Relaxed surfaces of Ca2GeSe4 (Pnma)

Miller indices refer to the conventional cell with roughly a = 14.2 Å, b = 8.6 Å, c = 6.6 Å. A slab's termination, or an adsorbate's site, needn't be the most stable one. Unless it was free, the lattice is the bulk crystal's, which may come from another functional.

A (100) slab (8 Ca, 4 Ge and 16 Se atoms), relaxed in r2SCAN:
28
Lattice="6.6334 0 0 0 8.583 0 0 0 28.6788" pbc="T T F"
Se 1.566 0.357 8.341
Se 1.566 3.935 8.341
Ca 2.562 6.437 9
Se 4.948 2.146 9.298
Ge 2.64 2.146 9.454
Se 5.155 6.437 9.962
Ca 6.584 0.217 10.745
Ca 6.584 4.074 10.745
Se 1.812 2.146 11.735
Se 1.789 6.437 11.898
Ge 4.136 6.437 12.139
Se 5.071 4.58 13.257
Se 5.071 8.295 13.257
Ca 3.561 2.146 14.029
Ca 0.245 6.437 14.65
Se 1.754 0.288 15.421
Se 1.754 4.003 15.421
Ge 0.819 2.146 16.54
Se 5.105 2.146 16.781
Se 5.129 6.437 16.944
Ca 3.267 4.509 17.934
Ca 3.267 8.366 17.934
Se 1.839 2.146 18.716
Ge 5.957 6.437 19.225
Se 1.632 6.437 19.381
Ca 5.879 2.146 19.678
Se 4.883 4.648 20.338
Se 4.883 8.226 20.338

A (121) slab (24 Ca, 12 Ge and 48 Se atoms), relaxed in r2SCAN with the first 30 atoms held:
84
Lattice="15.7634 0 0 -5.5828 14.782 0 0 0 25.5438" pbc="T T F"
Se 9.376 4.399 11.004
Se 3.596 5.484 11.046
Se 0.804 12.529 11.531
Se 3.208 9.374 11.551
Se 6.349 2.25 11.741
Ca 11.467 2.491 11.913
Ca 3.483 2.67 12.041
Ge 10.648 10.165 12.115
Se 0.524 2.892 12.199
Se -2.743 10.238 12.167
Se -2.667 14.541 12.234
Se 0.124 6.804 12.719
Ca 0 0 12.772
Ca 7.882 0 12.772
Ge 7.95 3.678 12.759
Ca -2.791 7.391 12.772
Ca 5.09 7.391 12.772
Se 10.056 7.978 12.825
Ge 2.231 11.104 12.784
Se 12.848 0.241 13.31
Se 9.657 11.89 13.345
Se 12.924 4.544 13.377
Ge -0.467 4.617 13.429
Ca 6.698 12.112 13.503
Ca -1.286 12.291 13.631
Se 3.831 12.532 13.803
Se 9.376 2.253 14.012
Se 6.972 5.408 13.993
Se 6.585 9.298 14.498
Se 0.804 10.383 14.54
Se 6.793 14.351 7.808
Se 3.589 7.49 7.917
Se 3.498 12.307 7.913
Se 6.387 4.788 8.009
Se -0.048 5.406 8.4
Se -0.044 9.397 8.63
Se -2.137 12.825 8.603
Ca 0.727 11.992 8.753
Ca 4.621 9.909 9.111
Ge 5.076 13.58 9.141
Se 3.089 1.91 9.187
Ge 5.049 6.221 9.249
Ca 8.453 12.527 9.173
Ca 0.252 2.638 9.293
Ca 7.75 2.733 9.346
Se 12.976 3.005 9.332
Ge 13.638 5.172 9.253
Ca -2.628 10.002 9.294
Se 12.315 6.991 9.751
Se 10.104 10.101 9.772
Se -5.495 14.576 9.8
Ge -3.079 14.538 9.884
Ca 1.498 7.446 9.972
Ca 9.241 7.195 10.195
Se 6.494 7.914 10.252
Se 9.616 0.578 10.356
Se 6.115 11.938 10.609
Se 4.066 2.844 14.935
Se 0.565 14.204 15.188
Se 3.687 6.868 15.291
Ca 0.939 7.587 15.349
Ca 8.682 7.336 15.571
Ge 13.259 0.244 15.66
Se 15.676 0.206 15.743
Se 0.077 4.681 15.772
Se -2.135 7.791 15.793
Se -2.796 11.777 16.212
Ca 2.43 12.049 16.198
Ca 12.809 4.78 16.25
Ge 5.132 8.561 16.294
Ge -3.457 9.61 16.291
Ca 9.929 12.144 16.25
Ge 5.104 1.202 16.403
Ca 1.727 2.255 16.371
Ca 5.56 4.873 16.432
Se 7.092 12.872 16.357
Ca 9.454 2.79 16.791
Se 12.318 1.957 16.941
Se 10.225 5.385 16.914
Se 10.228 9.376 17.144
Se 3.794 9.994 17.535
Se 6.683 2.475 17.63
Se 6.592 7.292 17.626
Se 3.388 0.431 17.736

A (201) slab (24 Ca, 12 Ge and 48 Se atoms), relaxed in r2SCAN with the first 40 atoms held:
84
Lattice="8.583 0 0 0 19.5062 0 0 0 30.3016" pbc="T T F"
Se 2.146 18.359 12.019
Se 2.146 8.462 12.173
Ca 2.146 1.738 12.412
Se 6.437 8.898 12.373
Se 6.437 18.59 12.439
Ca 0 16.52 12.719
Ca 4.291 16.52 12.719
Ca 6.437 11.796 13.026
Se 2.146 14.451 13
Se 2.146 4.637 13.066
Se 6.437 5.072 13.265
Se 6.437 14.682 13.42
Ge 6.437 7.302 14.082
Se 0.298 1.581 14.735
Se 3.993 1.581 14.735
Se 0.298 11.375 14.691
Se 3.993 11.375 14.691
Ge 2.146 12.866 14.72
Ca 2.146 9.071 15.022
Ca 0 4.512 15.151
Ca 4.291 4.512 15.151
Ca 6.437 19.459 15.28
Se 4.59 7.442 15.566
Se 8.285 7.442 15.566
Ge 6.437 15.664 15.582
Se 4.59 17.154 15.61
Se 8.285 17.154 15.61
Ge 2.146 1.721 16.219
Se 2.146 13.847 16.882
Se 2.146 3.951 17.036
Se 6.437 4.386 17.236
Se 6.437 14.079 17.301
Ca 2.146 16.733 17.275
Ca 0 12.009 17.582
Ca 4.291 12.009 17.582
Se 2.146 0.125 17.929
Ca 6.437 7.285 17.889
Se 2.146 9.939 17.863
Se 6.437 0.561 18.128
Se 6.437 10.171 18.283
Se 6.417 13.441 7.539
Se 1.796 18.564 7.959
Se 6.434 9.586 8.349
Ca 3.908 0.735 8.475
Se 6.406 19.051 8.537
Ca 6.405 16.1 8.605
Ge 6.432 11.806 9.149
Se 0.326 6.114 9.822
Se 4.082 6.089 9.881
Se 0.286 15.691 9.949
Se 3.888 15.767 9.881
Ge 2.045 17.3 9.851
Ca 2.143 13.455 10.311
Ca 4.422 8.918 10.361
Ca 8.455 8.916 10.359
Ca 6.55 4.507 10.526
Ge 6.564 0.639 10.658
Se 4.668 2.166 10.741
Se 8.331 2.163 10.657
Se 4.561 11.86 10.695
Se 8.312 11.853 10.688
Ge 2.181 6.211 11.29
Ge 6.472 2.812 19.012
Se 0.377 6.857 19.56
Se 4.039 6.86 19.645
Ge 2.273 8.384 19.644
Se 0.269 16.67 19.607
Se 4.02 16.676 19.613
Ca 2.258 4.516 19.775
Ca 0.13 0.105 19.94
Ca 4.164 0.107 19.942
Ca 6.435 15.074 19.99
Se 8.373 2.934 20.42
Se 4.577 12.838 20.353
Se 8.18 12.762 20.421
Se 4.617 2.909 20.48
Ge 6.336 11.229 20.451
Ge 2.141 16.723 21.153
Ca 2.113 12.429 21.697
Ca 8.2 8.289 21.826
Se 2.115 9.478 21.764
Se 2.143 18.943 21.952
Se 6.087 9.965 22.343
Se 2.125 15.089 22.762

A (210) slab (32 Ca, 16 Ge and 64 Se atoms), relaxed in r2SCAN with the first 28 atoms held:
112
Lattice="13.2668 0 0 0 22.3417 0 0 0 26.007" pbc="T T F"
Ca 3.195 0.434 11.876
Ca 9.829 0.434 11.876
Se 5.005 2.791 11.934
Se 11.639 2.791 11.934
Ca 0.122 11.605 11.876
Ca 6.755 11.605 11.876
Se 4.945 13.962 11.934
Se 11.578 13.962 11.934
Se 1.553 5.667 12.3
Se 8.186 5.667 12.3
Se 1.764 16.838 12.3
Se 8.397 16.838 12.3
Ca 3.317 7.874 13.004
Ca 9.95 7.874 13.004
Ca 0 19.044 13.004
Ca 6.633 19.044 13.004
Se 5.08 10.08 13.707
Se 11.714 10.08 13.707
Se 4.87 21.251 13.707
Se 11.503 21.251 13.707
Se 1.688 1.785 14.073
Se 8.322 1.785 14.073
Ca 6.512 4.142 14.131
Ca 13.145 4.142 14.131
Se 1.628 12.956 14.073
Se 8.262 12.956 14.073
Ca 3.438 15.313 14.131
Ca 10.072 15.313 14.131
Ca 9.928 1.515 7.875
Ca 6.655 12.686 7.875
Se 5.22 3.545 8.13
Se 11.364 14.716 8.13
Se 11.757 3.543 8.163
Se 4.826 14.714 8.163
Se 1.605 6.501 8.562
Se 8.312 6.522 8.555
Se 1.712 17.672 8.562
Se 8.271 17.693 8.555
Ca 3.37 8.737 9.052
Ca 10.132 8.753 9.104
Ca 6.452 19.924 9.104
Ca 13.213 19.908 9.052
Se 4.975 11.131 9.443
Se 11.608 22.301 9.443
Se 11.591 11.112 9.543
Se 4.993 22.283 9.543
Se 1.682 1.903 9.709
Se 1.635 13.074 9.709
Ge 5.853 2.133 9.798
Ge 10.73 13.304 9.798
Ge 12.674 2.159 9.878
Ge 3.909 13.33 9.878
Se 8.27 2.065 9.98
Se 8.313 13.235 9.98
Ca 3.285 4.435 10.079
Ca 0.031 15.606 10.079
Ca 9.912 4.576 10.23
Ca 6.672 15.747 10.23
Se 4.947 6.991 10.617
Ge 0.69 7.078 10.635
Ge 7.301 7.072 10.602
Ge 2.627 18.249 10.635
Ge 9.282 18.243 10.602
Se 11.637 18.162 10.617
Se 11.611 6.981 10.692
Se 4.973 18.151 10.692
Se 1.579 9.238 11.125
Se 8.198 9.235 11.081
Se 1.738 20.409 11.125
Se 8.386 20.406 11.081
Se 5.097 6.532 14.871
Se 11.666 6.491 14.927
Se 4.917 17.662 14.927
Se 11.487 17.703 14.871
Se 8.313 8.839 15.316
Se 8.27 20.01 15.316
Se 1.668 8.682 15.391
Ge 5.979 8.69 15.388
Ge 12.568 8.654 15.387
Ge 4.015 19.825 15.387
Se 1.649 19.853 15.391
Ge 10.605 19.861 15.388
Ca 3.32 11.14 15.769
Ca 13.263 22.311 15.769
Ca 6.574 0.169 15.939
Ca 10.009 11.34 15.939
Se 11.592 2.476 15.999
Se 4.992 13.646 15.999
Ge 2.715 2.424 16.132
Ge 0.601 13.595 16.132
Ge 9.177 2.445 16.205
Ge 7.407 13.616 16.205
Se 4.986 2.705 16.32
Se 11.597 13.876 16.32
Se 8.332 4.646 16.45
Se 8.251 15.816 16.45
Se 1.632 4.611 16.572
Se 1.684 15.782 16.572
Ca 3.297 6.958 16.944
Ca 9.746 7.036 16.91
Ca 0.02 18.129 16.944
Ca 6.837 18.207 16.91
Se 4.992 9.246 17.442
Se 11.591 20.417 17.442
Se 11.624 9.221 17.453
Se 4.96 20.392 17.453
Se 1.808 1.029 17.845
Se 1.509 12.2 17.845
Se 8.525 1.051 17.882
Se 8.059 12.222 17.882
Ca 13.217 3.036 18.124
Ca 3.366 14.207 18.124
